Relaxed structures from a DFT study of these cases:
- the reaction O-H* + Hf(OtBu)4 → O-Hf(OtBu)3* + tBuOH (Hf(OtBu)4 = tetrakis(tert-butoxo)hafnium) at a full inhibitor layer of acetic acid (bound by AcOH + OH* → C2H3O2* + H2O; 3.4 per nm²), less one molecule per cell, on amorphous SiO2 with 4.1 OH per nm²
- tetrakis(tert-butoxo)hafnium adsorbed on a full inhibitor layer of acetic acid (bound by AcOH + OH* → C2H3O2* + H2O; 3.4 per nm²), less one molecule per cell, on amorphous SiO2 with 4.1 OH per nm²
- the reaction [C2H3O2]* + Hf(OtBu)4 → OtBu* + [C2H3O2]Hf(OtBu)3 (Hf(OtBu)4 = tetrakis(tert-butoxo)hafnium) at a full inhibitor layer of acetic acid (bound by AcOH + OH* → C2H3O2* + H2O; 3.4 per nm²), less one molecule per cell, on amorphous SiO2 with 4.1 OH per nm²
- the reaction [C2H3O2]* + Hf(OtBu)4 → OtBu* + [C2H3O2]Hf(OtBu)3 (Hf(OtBu)4 = tetrakis(tert-butoxo)hafnium) at a full inhibitor layer of acetic acid (bound by AcOH + OH* → C2H3O2* + H2O; 3.4 per nm²) on amorphous SiO2 with 4.1 OH per nm²
- the reaction O-H* + Hf(OtBu)4 → O-Hf(OtBu)3* + tBuOH (Hf(OtBu)4 = tetrakis(tert-butoxo)hafnium) at a full inhibitor layer of acetic acid (bound by AcOH + OH* → C2H3O2* + H2O; 3.4 per nm²) on amorphous SiO2 with 4.1 OH per nm²
- tetrakis(tert-butoxo)hafnium adsorbed on a full inhibitor layer of acetic acid (bound by AcOH + OH* → C2H3O2* + H2O; 3.4 per nm²) on amorphous SiO2 with 4.1 OH per nm²

They can include metastable forms and reference structures, such as a clean host or a free molecule. Learned potentials proposed many of the starting structures, and made any amorphous part.

A molecule (C16H36HfO4), relaxed in r2SCAN+rVV10:
57
C16H36HfO4
Hf -0.027 -0.011 -0.029
C -1.89 3.301 -1.195
C -2.308 1.873 -1.532
C -2.208 1.621 -3.033
C -3.722 1.592 -1.03
O -1.428 0.987 -0.877
H -2.54 4.028 -1.686
H -1.939 3.462 -0.117
H -0.863 3.477 -1.522
H -1.188 1.802 -3.376
H -2.883 2.277 -3.587
H -2.467 0.585 -3.257
H -3.995 0.558 -1.245
H -4.447 2.251 -1.511
H -3.773 1.745 0.049
C 3.045 -1.063 -2.239
C 1.683 -1.751 -2.273
C 1.812 -3.222 -1.889
C 1.039 -1.606 -3.648
O 0.845 -1.123 -1.327
H 3.479 -1.141 -1.241
H 3.733 -1.516 -2.955
H 2.936 -0.004 -2.483
H 2.452 -3.756 -2.593
H 2.242 -3.312 -0.89
H 0.828 -3.694 -1.884
H 0.052 -2.071 -3.65
H 0.923 -0.55 -3.898
H 1.65 -2.081 -4.419
C 3.496 1.86 1.163
C 2.048 1.936 1.639
C 1.901 1.315 3.025
C 1.556 3.38 1.639
O 1.251 1.202 0.734
H 4.156 2.422 1.827
H 3.828 0.821 1.14
H 3.58 2.271 0.156
H 2.22 0.271 3.003
H 0.857 1.346 3.341
H 2.505 1.848 3.762
H 2.152 3.997 2.315
H 1.624 3.799 0.634
H 0.514 3.421 1.96
C -2.931 -1.987 1.821
C -1.442 -2.066 2.145
C -0.885 -3.443 1.795
C -1.192 -1.739 3.614
O -0.767 -1.104 1.364
H -3.501 -2.706 2.413
H -3.307 -0.985 2.033
H -3.097 -2.2 0.763
H -1.379 -4.225 2.374
H 0.185 -3.478 2.004
H -1.035 -3.648 0.733
H -1.687 -2.461 4.266
H -1.572 -0.743 3.846
H -0.121 -1.757 3.824

A slab (C26H58HfO69Si29), relaxed in r2SCAN+rVV10 with the first 34 atoms held:
183
Lattice="12.0481 0 0 -0.1842 12.0409 0 0 0 32.5" pbc="T T F"
H 6.495 8.504 6
H 1.397 2.37 6.221
H 5.891 4.253 6.189
H 11.44 11.547 6.236
O 0.269 11.591 6.618
O 0.771 2.226 6.933
O 8.161 3.645 7.092
H 10.633 4.226 7.212
Si 6.606 3.958 7.436
Si 6.571 8.685 7.449
Si 0.771 0.764 7.654
O 7.192 10.182 7.744
H 2.94 4.14 7.884
Si 9.444 3.98 8.027
O 5.941 2.668 8.148
O 7.549 7.546 8.092
O 5.076 8.57 8.086
O 2.237 0.405 8.21
O 6.488 5.182 8.481
O 9.145 0.083 8.704
O 11.695 0.874 8.784
O 9.067 5.368 8.81
O 3.884 10.753 8.875
O 9.703 2.679 8.951
Si 7.654 6.183 8.968
Si 7.948 10.878 9.001
Si 3.326 0.06 9.347
Si 10.2 1.178 9.301
Si 4.285 9.267 9.312
O 8.806 9.659 9.647
O 2.968 8.441 9.835
O 6.863 11.426 10.101
O 5.329 9.28 10.562
O 2.308 11.819 10.685
Si 2.999 4.292 9.33
O 2.994 5.886 9.481
O 4.475 1.162 9.661
Si 5.355 2.519 9.66
O 4.371 3.745 9.99
O 1.788 3.564 10.127
O 7.301 6.46 10.519
Si 2.842 7.026 10.585
O 6.534 2.647 10.783
O 10.335 1.098 10.907
Si 9.198 9.469 11.214
O 1.411 6.801 11.31
O 10.692 9.975 11.467
O 11.74 3.27 11.583
O 4.133 7.04 11.586
Si 1.313 3.307 11.66
O 8.999 7.96 11.743
Si 7.107 11.48 11.711
O 9.049 3.167 11.778
Si 10.463 2.355 11.934
Si 4.965 8.41 11.923
Si 7.602 2.454 11.981
Si 7.655 7.082 11.959
Si 1.994 0.29 12.131
O 7.912 0.875 12.065
O 8.194 10.371 12.092
O 1.97 1.921 12.214
O 0.3 11.819 12.28
O 6.402 7.964 12.526
O 1.75 4.574 12.594
O 5.876 11.272 12.748
Si 1.215 6.104 12.776
Si 11.446 10.589 12.755
O 3.999 9.248 12.904
O 7.938 5.924 13.04
O 2.744 11.595 13.224
O 0.292 9.361 13.295
O 10.742 1.791 13.422
O 11.737 6.099 13.354
O 7.076 2.829 13.478
O 1.964 7.203 13.726
O 10.374 11.195 13.839
H 5.648 4.737 13.974
Si 3.338 10.287 13.967
H 5.162 6.403 14.225
Si 1.158 8.481 14.344
Si 10.255 0.639 14.428
Si 5.881 11.367 14.388
Si 8.548 5.687 14.513
O 9.227 4.237 14.562
C 5.228 5.426 14.709
O 6.148 0.858 14.846
O 8.715 0.976 14.77
Si 7.377 1.892 14.783
Si 11.267 6.531 14.861
O 9.678 6.815 14.855
O 2.275 9.496 14.909
O 7.131 10.422 14.913
H 4.236 5.102 15.017
O 4.509 10.771 14.955
O 0.995 0.223 15.253
O 1.591 4.882 15.409
O 0.049 7.845 15.357
H 9.453 3.898 15.467
O 7.402 5.888 15.683
H 9.308 9.371 15.71
O 10.96 0.699 15.928
O 11.509 5.315 15.947
C 6.12 5.545 15.899
C 0.194 0.318 16.149
C 0.624 4.638 16.088
O 7.357 2.748 16.174
C 7.521 10.429 16.218
H 8.078 8.421 16.519
C 8.561 9.403 16.501
O 9.415 3.188 16.938
H 3.005 6.777 16.898
H 5.056 8.226 16.851
H 11.7 2.984 16.972
H 3.802 3.29 17.028
O 5.719 5.404 17.033
O 7.035 11.185 17.022
C 8.317 2.719 17.149
C 0.533 3.601 17.148
H 4.968 1.971 17.202
H 1.444 3.014 17.173
H 1.987 8.164 17.338
H 4.141 9.671 17.295
H 3.25 1.646 17.422
H 9.012 9.59 17.472
C 0.458 0.013 17.587
C 4.038 2.385 17.592
C 2.618 7.366 17.733
C 4.673 8.807 17.695
H 9.687 7.069 17.825
H 11.832 11.107 17.83
H 1.342 11.956 17.756
H 10.112 5.37 18.046
H 0.374 4.093 18.111
H 0.021 0.775 18.231
H 7.576 1.064 18.196
H 5.519 9.165 18.284
C 7.881 2.092 18.407
H 1.998 6.714 18.355
C 9.994 6.323 18.56
C 3.765 7.94 18.562
H 6.993 2.618 18.778
O 7.736 5.758 19.027
H 10.96 6.622 18.977
H 8.683 2.119 19.139
C 4.193 2.708 19.077
H 2.711 4.28 19.115
O 4.516 6.872 19.086
O 5.257 3.628 19.223
H 5.392 0.932 19.433
Hf 5.829 5.495 19.413
H 2.608 9.592 19.369
H 2.066 2.682 19.554
C 2.928 3.348 19.644
C 8.935 6.187 19.649
H 8.328 8.258 19.607
C 3.215 8.757 19.729
H 3.684 0.739 19.836
C 4.525 1.437 19.86
H 9.561 4.187 20.16
C 8.689 7.528 20.336
H 4.036 9.158 20.327
H 2.597 8.125 20.37
H 3.072 3.579 20.701
C 9.367 5.135 20.668
H 9.606 7.914 20.79
H 4.74 1.683 20.901
H 7.935 7.415 21.117
H 10.278 5.44 21.19
O 5.914 5.616 21.337
H 8.574 4.982 21.402
H 3.389 5.791 22.103
H 4.207 7.327 22.403
H 4.615 3.618 22.489
C 5.466 5.594 22.672
C 4.112 6.296 22.747
H 6.304 3.632 23.008
C 5.343 4.138 23.114
H 6.584 7.364 23.213
H 7.465 5.847 23.458
C 6.488 6.326 23.539
H 3.727 6.301 23.769
H 5.022 4.065 24.156
H 6.185 6.32 24.588

A slab (C26H58HfO69Si29), relaxed in r2SCAN+rVV10 with the first 34 atoms held:
183
Lattice="12.0481 0 0 -0.1842 12.0409 0 0 0 32.5" pbc="T T F"
H 6.495 8.504 6
H 1.397 2.37 6.221
H 5.891 4.253 6.189
H 11.44 11.547 6.236
O 0.269 11.591 6.618
O 0.771 2.226 6.933
O 8.161 3.645 7.092
H 10.633 4.226 7.212
Si 6.606 3.958 7.436
Si 6.571 8.685 7.449
Si 0.771 0.764 7.654
O 7.192 10.182 7.744
H 2.94 4.14 7.884
Si 9.444 3.98 8.027
O 5.941 2.668 8.148
O 7.549 7.546 8.092
O 5.076 8.57 8.086
O 2.237 0.405 8.21
O 6.488 5.182 8.481
O 9.145 0.083 8.704
O 11.695 0.874 8.784
O 9.067 5.368 8.81
O 3.884 10.753 8.875
O 9.703 2.679 8.951
Si 7.654 6.183 8.968
Si 7.948 10.878 9.001
Si 3.326 0.06 9.347
Si 10.2 1.178 9.301
Si 4.285 9.267 9.312
O 8.806 9.659 9.647
O 2.968 8.441 9.835
O 6.863 11.426 10.101
O 5.329 9.28 10.562
O 2.308 11.819 10.685
Si 3.007 4.296 9.331
O 3.037 5.892 9.458
O 4.478 1.159 9.66
Si 5.359 2.515 9.661
O 4.371 3.736 9.994
O 1.789 3.603 10.152
O 7.306 6.458 10.52
Si 2.857 7.019 10.57
O 6.542 2.648 10.778
O 10.339 1.097 10.908
Si 9.203 9.468 11.211
O 1.415 6.762 11.265
O 10.702 9.969 11.448
O 11.742 3.26 11.607
O 4.135 7.041 11.586
Si 1.314 3.313 11.679
O 9.006 7.959 11.74
Si 7.108 11.479 11.711
O 9.055 3.16 11.794
Si 4.97 8.41 11.923
Si 10.464 2.342 11.951
Si 7.603 2.453 11.984
Si 7.664 7.08 11.96
Si 1.992 0.288 12.131
O 7.915 0.874 12.059
O 8.194 10.367 12.087
O 1.976 1.922 12.218
O 0.295 11.825 12.279
O 6.407 7.96 12.523
O 1.733 4.574 12.639
Si 1.208 6.119 12.748
Si 11.44 10.59 12.743
O 5.878 11.277 12.749
O 4.007 9.255 12.9
O 7.959 5.925 13.039
O 2.737 11.594 13.229
O 11.737 6.118 13.339
O 0.286 9.371 13.299
O 10.743 1.769 13.441
O 7.059 2.83 13.474
O 1.958 7.229 13.676
O 10.327 11.179 13.79
H 5.65 4.701 13.976
Si 3.339 10.285 13.967
H 5.201 6.39 14.098
Si 1.156 8.486 14.34
Si 10.216 0.604 14.421
Si 5.877 11.378 14.389
Si 8.55 5.675 14.519
O 9.204 4.214 14.568
C 5.229 5.449 14.649
O 8.684 0.977 14.747
O 6.122 0.87 14.844
Si 7.355 1.902 14.788
Si 11.285 6.521 14.863
O 9.694 6.783 14.88
O 2.284 9.485 14.905
O 7.129 10.438 14.916
H 4.221 5.177 14.954
O 4.508 10.776 14.953
O 0.711 12.027 15.281
H 0.195 2.685 15.407
O 0.055 7.843 15.355
H 9.453 3.869 15.465
O 1.758 5.166 15.602
H 9.345 9.407 15.634
O 7.39 5.904 15.667
O 10.889 0.585 15.936
C 0.733 4.612 15.912
O 11.577 5.242 15.858
C 6.087 5.627 15.854
C 0.095 0.137 16.173
O 7.338 2.749 16.184
C 7.588 10.477 16.198
C 0.594 3.187 16.293
H 1.561 2.762 16.539
H 8.137 8.459 16.48
C 8.624 9.438 16.45
H 4.015 2.964 16.718
O 9.417 3.127 16.93
H 5.114 8.359 16.881
O 5.641 5.584 16.979
O 7.168 11.27 17.002
H 11.91 3.06 17.088
H 2.981 7.037 17.057
C 8.295 2.73 17.163
H 3.265 1.476 17.341
H 5.019 1.658 17.368
H 9.111 9.62 17.405
H 4.327 9.865 17.375
C 4.077 2.194 17.492
H 2.089 8.501 17.519
C 0.158 11.901 17.618
H 9.608 6.916 17.654
C 4.82 8.964 17.744
H 1.215 11.71 17.786
C 2.677 7.663 17.9
H 11.627 11.02 17.909
H 10.153 5.292 18.092
H -0.012 0.69 18.23
H 7.606 1.126 18.304
H 2.627 4.386 18.275
H 5.719 9.261 18.289
C 7.825 2.188 18.45
C 9.951 6.29 18.481
H 2.044 7.063 18.559
H 6.886 2.673 18.732
C 3.903 8.161 18.662
C 4.004 2.834 18.878
H 10.882 6.708 18.874
H 1.831 2.962 18.984
C 2.703 3.617 19.048
O 5.087 3.729 19.012
O 7.71 5.66 18.973
O 4.612 7.046 19.148
H 8.585 2.322 19.213
H 8.165 8.236 19.267
Hf 5.786 5.525 19.354
H 2.916 9.894 19.521
C 8.875 6.217 19.56
H 5.059 1.206 19.839
H 3.296 1.055 19.913
C 3.48 9.019 19.852
C 4.128 1.763 19.962
H 2.688 4.107 20.024
C 8.544 7.615 20.082
H 9.588 4.327 20.317
H 4.36 9.364 20.399
H 9.424 8.101 20.511
H 2.855 8.438 20.533
C 9.335 5.317 20.704
H 4.132 2.229 20.949
H 7.773 7.555 20.854
H 10.217 5.728 21.2
O 5.878 5.496 21.287
H 8.532 5.211 21.435
H 3.368 6.097 21.789
H 3.654 4.405 22.241
H 5.159 7.834 22.247
C 3.838 5.443 22.528
C 5.341 5.71 22.573
C 5.608 7.158 22.977
H 6.683 7.347 23.013
H 5.856 3.717 23.223
C 6.024 4.748 23.54
H 3.372 5.62 23.5
H 7.1 4.932 23.554
H 5.188 7.376 23.962
H 5.639 4.869 24.555

A slab (C26H58HfO69Si29), relaxed in r2SCAN+rVV10 with the first 34 atoms held:
183
Lattice="12.0481 0 0 -0.1842 12.0409 0 0 0 32.5" pbc="T T F"
H 6.495 8.504 6
H 1.397 2.37 6.221
H 5.891 4.253 6.189
H 11.44 11.547 6.236
O 0.269 11.591 6.618
O 0.771 2.226 6.933
O 8.161 3.645 7.092
H 10.633 4.226 7.212
Si 6.606 3.958 7.436
Si 6.571 8.685 7.449
Si 0.771 0.764 7.654
O 7.192 10.182 7.744
H 2.94 4.14 7.884
Si 9.444 3.98 8.027
O 5.941 2.668 8.148
O 7.549 7.546 8.092
O 5.076 8.57 8.086
O 2.237 0.405 8.21
O 6.488 5.182 8.481
O 9.145 0.083 8.704
O 11.695 0.874 8.784
O 9.067 5.368 8.81
O 3.884 10.753 8.875
O 9.703 2.679 8.951
Si 7.654 6.183 8.968
Si 7.948 10.878 9.001
Si 3.326 0.06 9.347
Si 10.2 1.178 9.301
Si 4.285 9.267 9.312
O 8.806 9.659 9.647
O 2.968 8.441 9.835
O 6.863 11.426 10.101
O 5.329 9.28 10.562
O 2.308 11.819 10.685
Si 3 4.293 9.33
O 2.997 5.887 9.48
O 4.475 1.162 9.661
Si 5.355 2.519 9.66
O 4.372 3.746 9.989
O 1.788 3.565 10.126
O 7.302 6.461 10.518
Si 2.842 7.026 10.585
O 6.535 2.648 10.782
O 10.336 1.097 10.907
Si 9.198 9.47 11.214
O 1.41 6.8 11.308
O 10.69 9.979 11.467
O 11.74 3.271 11.58
O 4.133 7.041 11.588
Si 1.313 3.308 11.658
O 9.001 7.959 11.742
Si 7.107 11.48 11.712
O 9.049 3.166 11.775
Si 10.464 2.356 11.933
Si 4.966 8.41 11.923
Si 7.603 2.454 11.98
Si 7.656 7.082 11.958
Si 1.993 0.291 12.13
O 7.914 0.874 12.064
O 8.191 10.369 12.092
O 1.97 1.921 12.212
O 0.3 11.819 12.28
O 6.403 7.964 12.524
O 1.752 4.575 12.592
Si 1.215 6.104 12.775
Si 11.445 10.591 12.756
O 5.878 11.274 12.751
O 4.002 9.249 12.906
O 7.938 5.923 13.038
O 2.746 11.595 13.221
O 0.289 9.361 13.294
O 10.743 1.793 13.422
O 11.737 6.099 13.353
O 7.079 2.829 13.479
O 1.962 7.203 13.726
O 10.372 11.199 13.838
H 5.652 4.72 13.984
Si 3.338 10.289 13.965
H 5.169 6.391 14.211
Si 1.156 8.482 14.342
Si 10.258 0.643 14.43
Si 5.88 11.37 14.39
Si 8.549 5.684 14.509
O 9.229 4.235 14.554
C 5.232 5.42 14.709
O 6.147 0.861 14.847
O 8.716 0.978 14.77
Si 7.378 1.892 14.784
O 9.679 6.812 14.849
Si 11.267 6.528 14.859
O 2.272 9.499 14.904
O 7.128 10.427 14.921
H 4.238 5.104 15.018
O 4.506 10.776 14.954
O 0.997 0.23 15.239
O 1.593 4.883 15.411
O 0.048 7.844 15.355
H 9.451 3.886 15.458
O 7.406 5.885 15.682
H 9.324 9.401 15.687
O 10.967 0.705 15.928
O 11.509 5.314 15.949
C 6.122 5.552 15.898
C 0.203 0.328 16.141
C 0.63 4.648 16.1
O 7.354 2.749 16.177
C 7.541 10.45 16.219
H 8.119 8.445 16.533
C 8.592 9.432 16.494
H 4.96 8.286 16.802
O 9.421 3.182 16.92
H 2.908 6.855 16.881
H 11.71 3.023 17.049
O 5.716 5.427 17.033
O 7.074 11.217 17.024
C 8.317 2.732 17.147
H 3.816 3.31 17.109
H 1.461 3.041 17.202
C 0.553 3.635 17.186
H 4.987 1.996 17.302
H 4.062 9.731 17.284
H 1.893 8.226 17.381
H 3.269 1.673 17.543
H 9.062 9.632 17.453
C 0.481 0.031 17.578
C 4.058 2.417 17.69
C 2.543 7.425 17.739
C 4.602 8.861 17.662
H 1.363 11.919 17.726
H 9.7 7.065 17.767
H 11.804 11.164 17.857
H 0.428 4.151 18.141
H 10.109 5.378 18.089
H 0.107 0.833 18.215
H 7.559 1.115 18.238
H 5.465 9.212 18.233
C 7.881 2.144 18.422
H 1.948 6.756 18.369
C 9.993 6.36 18.548
C 3.712 7.99 18.544
H 7.005 2.693 18.79
O 7.72 5.859 19.014
H 10.958 6.675 18.958
O 4.472 6.915 19.037
H 8.69 2.174 19.146
C 4.221 2.771 19.168
H 2.737 4.342 19.183
O 5.283 3.697 19.29
Hf 5.819 5.583 19.413
H 2.589 9.645 19.395
H 8.351 8.371 19.483
H 5.441 1.02 19.564
C 8.921 6.294 19.63
H 2.093 2.751 19.65
C 2.955 3.419 19.727
C 3.194 8.799 19.732
H 3.733 0.809 19.959
C 4.563 1.52 19.976
H 9.494 4.306 20.241
C 8.691 7.67 20.251
H 4.031 9.184 20.318
H 2.581 8.166 20.377
C 9.325 5.283 20.702
H 9.607 8.063 20.699
H 3.103 3.668 20.78
H 4.77 1.787 21.014
H 7.923 7.608 21.024
H 10.243 5.588 21.21
O 5.91 5.785 21.329
H 8.527 5.186 21.44
H 3.402 5.723 22.156
H 4.052 7.355 22.358
H 4.879 3.719 22.602
C 5.499 5.786 22.675
C 4.078 6.338 22.755
H 6.563 3.952 23.092
H 6.423 7.695 23.086
C 5.55 4.349 23.191
H 7.478 6.303 23.381
C 6.455 6.673 23.471
H 3.717 6.353 23.786
H 5.252 4.292 24.24
H 6.184 6.692 24.528

A slab (C10H22O65Si29), relaxed in r2SCAN+rVV10 with the first 34 atoms held:
126
Lattice="12.0481 0 0 -0.1842 12.0409 0 0 0 27.5" pbc="T T F"
H 6.495 8.504 6
H 1.397 2.37 6.221
H 5.891 4.253 6.189
H 11.44 11.547 6.235
O 0.269 11.591 6.618
O 0.771 2.226 6.933
O 8.161 3.645 7.092
H 10.633 4.226 7.212
Si 6.606 3.958 7.436
Si 6.571 8.685 7.449
Si 0.771 0.764 7.654
O 7.192 10.182 7.743
H 2.94 4.14 7.884
Si 9.444 3.98 8.027
O 5.941 2.668 8.148
O 7.549 7.546 8.092
O 5.076 8.57 8.086
O 2.237 0.405 8.21
O 6.488 5.182 8.481
O 9.145 0.083 8.704
O 11.695 0.874 8.784
O 9.067 5.368 8.81
O 3.884 10.753 8.875
O 9.703 2.679 8.951
Si 7.654 6.183 8.968
Si 7.948 10.878 9
Si 3.326 0.06 9.347
Si 10.2 1.178 9.301
Si 4.285 9.267 9.312
O 8.806 9.659 9.647
O 2.968 8.441 9.835
O 6.863 11.426 10.101
O 5.329 9.28 10.562
O 2.308 11.819 10.685
Si 3.005 4.299 9.331
O 3.012 5.894 9.461
O 4.474 1.163 9.659
Si 5.356 2.519 9.661
O 4.373 3.746 9.989
O 1.795 3.604 10.159
O 7.304 6.446 10.52
Si 2.854 7.023 10.575
O 6.529 2.647 10.791
O 10.318 1.088 10.909
Si 9.21 9.474 11.211
O 1.411 6.791 11.281
O 10.697 9.991 11.48
O 11.735 3.252 11.568
O 4.138 7.03 11.58
Si 1.305 3.309 11.679
O 9.004 7.962 11.721
Si 7.105 11.466 11.711
O 9.041 3.17 11.77
Si 10.45 2.353 11.924
Si 4.963 8.407 11.923
Si 7.595 2.459 11.992
Si 7.662 7.084 11.952
Si 1.999 0.286 12.138
O 7.871 0.872 12.101
O 8.217 10.384 12.089
O 1.977 1.924 12.218
O 0.3 11.83 12.293
O 6.405 7.967 12.514
O 1.691 4.579 12.649
Si 1.163 6.124 12.742
O 5.874 11.183 12.724
Si 11.433 10.611 12.777
O 3.963 9.234 12.878
O 7.955 5.951 13.061
O 2.745 11.583 13.229
O 11.691 6.151 13.318
O 0.262 9.371 13.324
O 10.692 1.832 13.431
O 7.115 2.861 13.498
O 1.928 7.175 13.734
O 10.363 11.247 13.853
H 5.656 5.252 13.981
Si 3.337 10.263 13.968
H 4.107 6.027 14.432
Si 1.144 8.481 14.356
Si 5.888 11.289 14.362
Si 10.228 0.685 14.455
Si 8.344 6.067 14.637
O 6.111 0.809 14.734
O 8.698 1.041 14.843
Si 7.306 1.864 14.778
C 5.1 5.751 14.776
Si 11.223 6.58 14.834
O 9.673 6.985 14.769
O 2.261 9.492 14.906
O 7.189 10.438 14.906
O 4.512 10.739 14.949
O 1.002 0.405 15.203
O 8.725 4.648 15.275
C 5.804 6.968 15.294
O 7.159 6.856 15.436
O 0.062 7.836 15.378
H 5.006 5.054 15.613
O 5.261 7.978 15.638
O 11.544 5.24 15.746
H 8.081 4.167 15.82
H 9.438 9.648 15.779
O 10.966 0.781 15.936
C 0.228 0.489 16.124
O 7.143 2.754 16.143
C 7.532 10.5 16.227
H 4.552 1.756 16.502
H 8.325 8.6 16.632
C 8.686 9.628 16.567
C 11.124 5.203 17.041
O 6.929 11.207 16.996
C 6.165 2.995 17.099
H 10.667 3.15 17.174
C 5.213 1.881 17.362
H 5.741 0.935 17.484
H 0.311 3.524 17.467
H 9.1 9.922 17.527
C 0.563 0.261 17.56
O 6.173 4.063 17.635
O 10.631 6.162 17.573
H 1.64 0.269 17.698
C 11.341 3.862 17.656
H -0.008 11.321 17.846
H 0.073 0.997 18.197
H 4.63 2.13 18.244
H 11.137 3.904 18.721

A slab (C26H58HfO69Si29), relaxed in r2SCAN+rVV10 with the first 34 atoms held:
183
Lattice="12.0481 0 0 -0.1842 12.0409 0 0 0 32.5" pbc="T T F"
H 6.495 8.504 6
H 1.397 2.37 6.221
H 5.891 4.253 6.189
H 11.44 11.547 6.236
O 0.269 11.591 6.618
O 0.771 2.226 6.933
O 8.161 3.645 7.092
H 10.633 4.226 7.212
Si 6.606 3.958 7.436
Si 6.571 8.685 7.449
Si 0.771 0.764 7.654
O 7.192 10.182 7.744
H 2.94 4.14 7.884
Si 9.444 3.98 8.027
O 5.941 2.668 8.148
O 7.549 7.546 8.092
O 5.076 8.57 8.086
O 2.237 0.405 8.21
O 6.488 5.182 8.481
O 9.145 0.083 8.704
O 11.695 0.874 8.784
O 9.067 5.368 8.81
O 3.884 10.753 8.875
O 9.703 2.679 8.951
Si 7.654 6.183 8.968
Si 7.948 10.878 9.001
Si 3.326 0.06 9.347
Si 10.2 1.178 9.301
Si 4.285 9.267 9.312
O 8.806 9.659 9.647
O 2.968 8.441 9.835
O 6.863 11.426 10.101
O 5.329 9.28 10.562
O 2.308 11.819 10.685
Si 3.01 4.311 9.326
O 3.029 5.903 9.459
O 4.472 1.164 9.659
Si 5.35 2.52 9.655
O 4.369 3.746 9.989
O 1.793 3.629 10.152
O 7.369 6.38 10.563
Si 2.841 7.029 10.572
O 6.526 2.657 10.775
O 10.305 1.076 10.909
O 1.373 6.804 11.229
Si 9.191 9.45 11.217
O 11.719 3.26 11.52
O 10.69 9.957 11.464
O 4.098 7.044 11.605
O 9.05 3.183 11.706
Si 1.283 3.334 11.661
Si 7.109 11.475 11.703
O 8.98 7.953 11.766
Si 10.446 2.362 11.893
Si 4.948 8.416 11.926
Si 7.604 2.491 11.96
Si 7.666 7.025 12.029
Si 1.964 0.304 12.117
O 7.842 0.895 12.119
O 8.228 10.404 12.086
O 1.95 1.948 12.211
O 0.256 11.861 12.236
O 6.383 7.935 12.481
O 1.611 4.616 12.64
Si 1.091 6.175 12.697
Si 11.41 10.63 12.739
O 5.859 11.15 12.673
O 3.946 9.286 12.849
O 2.684 11.596 13.214
O 7.949 5.99 13.257
O 11.612 6.257 13.253
O 0.264 9.433 13.33
O 10.687 1.873 13.416
O 7.191 2.977 13.463
O 1.885 7.2 13.691
O 10.315 11.28 13.787
Si 3.313 10.292 13.955
H 4.292 6.123 14.247
Si 1.132 8.508 14.345
Si 5.838 11.367 14.292
Si 10.211 0.707 14.418
O 6.093 0.911 14.499
H 5.842 5.268 14.487
Si 7.302 1.924 14.697
Si 11.194 6.609 14.814
O 8.709 1.14 14.857
C 5.158 6.009 14.898
Si 8.173 6.319 14.886
O 9.657 7.006 14.915
O 2.26 9.503 14.906
O 7.14 10.596 14.935
O 4.451 10.899 14.914
H 1.999 3.591 15.027
O 1.003 0.312 15.124
H 0.34 2.98 15.114
C 5.748 7.377 15.116
O 7.079 7.539 15.152
O 5.031 8.335 15.262
O 0.042 7.862 15.353
H 4.309 2.266 15.501
C 1.125 3.483 15.671
O 11.542 5.24 15.651
O 10.984 0.704 15.883
H 4.799 5.663 15.871
H 9.331 9.783 15.868
C 0.212 0.256 16.03
O 7.016 2.714 16.101
C 0.722 4.851 16.132
O 8.031 5.278 16.063
C 7.504 10.834 16.224
C 4.651 2.264 16.537
H 1.429 2.889 16.532
C 5.879 3.09 16.699
C 8.611 9.95 16.669
H 4.873 1.224 16.786
O 1.386 5.551 16.842
H 8.168 8.977 16.908
O 6.955 11.677 16.893
H 3.883 2.672 17.187
H 3.896 7.385 17.223
H 5.438 9.323 17.215
H 11.085 2.867 17.253
H 8.686 2.997 17.313
O 5.891 4.078 17.405
H 1.335 11.413 17.445
C 0.306 11.755 17.389
H 10.375 8.144 17.493
H 9.078 10.359 17.562
H 11.671 10.927 17.593
H 9.666 0.881 17.89
H 11.625 6.968 17.923
H 0.291 0.48 18.14
O 6.435 7.01 18.11
O 8.677 3.359 18.208
Hf 7.576 5.439 18.204
C 11.068 3.215 18.286
H 11.117 4.304 18.294
C 4.048 7.22 18.289
C 10.978 7.754 18.313
C 5.528 9.234 18.296
H 3.988 6.151 18.492
H 6.483 9.648 18.621
C 5.398 7.781 18.733
H 11.622 8.554 18.689
H 11.944 2.819 18.806
H 3.231 7.714 18.82
H 4.737 9.834 18.754
C 9.603 1.252 18.914
O 9.236 6.222 18.855
C 9.786 2.761 18.962
H 8.631 0.972 19.318
H 5.979 2.189 19.279
H 8.522 8.702 19.272
H 4.241 4.044 19.364
C 10.08 7.211 19.418
H 10.377 0.762 19.509
O 6.806 4.687 19.842
C 9.216 8.316 20.019
H 11.558 5.783 20.116
C 6.185 2.394 20.331
C 5.552 7.713 20.252
C 9.719 3.281 20.384
C 4.498 4.202 20.412
H 9.585 4.359 20.388
H 9.834 9.137 20.392
H 7.203 2.079 20.54
C 10.943 6.591 20.516
C 5.976 3.878 20.65
H 5.67 6.685 20.582
H 6.434 8.272 20.566
H 4.266 5.234 20.669
H 4.679 8.152 20.741
H 8.631 7.918 20.85
H 5.512 1.781 20.935
H 8.904 2.828 20.942
H 10.655 3.041 20.891
H 11.609 7.345 20.94
H 3.87 3.552 21.027
H 10.319 6.196 21.32
C 6.335 4.154 22.11
H 7.388 3.934 22.29
H 6.163 5.206 22.344
H 5.731 3.545 22.786
